Relaxed crystal structures

NiBeP (Pnma), relaxed in r2SCAN:
{"group": "Pnma", "cell": {"a": 7.356, "b": 3.691, "c": 5.033}, "sites": [["Ni", "4c", 0.1351, 0.25, 0.0097], ["Be", "4c", 0.147, 0.25, 0.5036], ["P", "4c", 0.3901, 0.25, 0.7618]]}

NiBeP (Pnma), no spin, relaxed in r2SCAN:
{"group": "Pnma", "cell": {"a": 6.203, "b": 3.782, "c": 5.675}, "sites": [["Be", "4c", -0.0649, 0.25, 0.1827], ["Ni", "4c", 0.1059, 0.25, 0.5656], ["P", "4c", 0.2287, 0.25, 0.9423]]}

WNiP (P-62m), relaxed in OFR2:
{"group": "P-62m", "cell": {"a": 5.777, "c": 3.774}, "sites": [["W", "3f", 0.4147, 0, 0], ["Ni", "3g", 0.7472, 0, 0.5], ["P", "1a", 0, 0, 0], ["P", "2d", "1/3", "2/3", 0.5]]}

NiSnP (P21/c), relaxed in r2SCAN:
{"group": "P2_1/c", "cell": {"a": 6.101, "b": 6.036, "c": 6.117, "beta": 116.81}, "sites": [["Ni", "4e", 0.1961, 0.0237, 0.2033], ["Sn", "4e", 0.342, 0.6311, 0.1442], ["P", "4e", 0.1499, 0.1394, 0.8377]]}

NiSnP (Pbca), relaxed in r2SCAN:
{"group": "Pbca", "cell": {"a": 6.038, "b": 6.091, "c": 10.901}, "sites": [["Ni", "8c", 0.0189, 0.1159, 0.0975], ["Sn", "8c", 0.623, 0.9979, 0.1741], ["P", "8c", 0.1465, 0.7749, 0.0742]]}
